Relaxed point defects in ZrMoO4 (P2/c)

Each is one defect in a periodic cell, named by the atoms that it adds and removes. Nearby atoms may have rearranged, and its site needn't be the most stable one. Unless it was free, the lattice is the bulk crystal's, which may come from another functional.

One O vacancy (Mo16O63Zr16, net moment 32 μB), relaxed in r2SCAN:
95
Lattice="9.7275 0 -5.5331 0 11.3438 0 -0.2842 -5.6719 10.5954" pbc="T T T"
Zr 7.294 9.514 -4.142
O 6.181 2.173 -3.296
O 6.169 7.853 -3.284
O 5.918 5.046 -3.219
O 5.931 10.734 -3.199
O 8.598 6.314 -2.453
O 8.664 0.684 -2.409
O 8.326 3.517 -2.38
O 8.293 9.219 -2.349
Mo 9.615 4.781 -1.566
Zr 7.224 1.832 -1.516
Zr 7.235 7.533 -1.508
Mo 4.84 4.776 -1.448
Mo 4.825 10.451 -1.444
O 5.853 0.628 -0.555
O 6.115 3.494 -0.633
O 5.855 6.306 -0.566
O 6.091 9.172 -0.614
O 1.313 3.504 -0.519
O 1.319 9.171 -0.516
O 1.066 0.623 -0.439
O 1.061 6.302 -0.443
O 8.506 -0.626 0.169
O 8.524 5.047 0.195
O 3.728 -0.627 0.316
O 8.303 2.165 0.251
O 3.737 5.039 0.311
O 8.28 7.853 0.277
O 3.47 2.174 0.392
O 3.477 7.841 0.394
Zr 7.162 3.834 1.145
Zr 7.144 -1.831 1.158
Mo 4.753 0.902 1.197
Zr 2.35 3.846 1.249
Mo 4.76 6.566 1.196
Mo -0.029 0.89 1.328
Mo -0.033 6.574 1.321
Zr 2.355 9.518 1.27
O 6.046 2.166 2.006
O 6.042 7.838 2.011
O 5.779 -0.625 2.09
O 1.233 2.186 2.142
O 5.789 5.035 2.091
O 1.243 7.853 2.136
O 0.996 5.051 2.214
O 1.039 -0.585 2.275
O 8.426 0.588 2.839
O 8.453 6.289 2.843
O 8.206 -2.189 2.923
O 8.207 3.488 2.925
O 3.653 6.277 2.948
O 3.424 -2.181 3.033
O 3.655 0.632 2.963
O 3.382 3.461 3.06
Mo 9.467 -0.879 3.718
Zr 7.088 -3.848 3.795
Mo 4.693 -0.896 3.847
Zr 7.105 1.816 3.783
Zr 2.294 1.84 3.892
Mo 4.691 4.759 3.856
Zr 2.312 7.491 3.907
Mo -0.069 -0.858 4.043
O 5.969 -2.179 4.651
O 1.22 -2.129 4.747
O 5.716 0.624 4.739
O 5.958 3.49 4.664
O 5.709 6.287 4.735
O 1.145 3.462 4.775
O 0.93 6.302 4.862
O 8.384 -0.62 5.493
O 8.407 5.035 5.511
O 8.134 -3.503 5.572
O 3.579 -0.607 5.585
O 8.13 2.176 5.578
O 3.584 5.034 5.61
O 3.34 -3.493 5.687
O 3.307 2.151 5.672
Zr 7.015 -1.829 6.432
Mo 4.609 -4.774 6.496
Mo -0.116 0.875 6.491
Mo 4.622 0.898 6.495
Zr 2.218 -1.79 6.559
Zr 2.207 3.831 6.556
Mo -0.176 6.571 6.618
O 1.103 -3.489 7.412
O 1.116 2.146 7.407
O 0.834 -0.636 7.503
O 0.85 5.042 7.508
O 3.512 0.619 8.249
O 3.515 -5.041 8.257
O 3.267 -2.166 8.336
O 3.261 3.5 8.329
Zr 2.141 -3.831 9.196
Zr 2.151 1.829 9.198
Mo -0.244 4.772 9.269
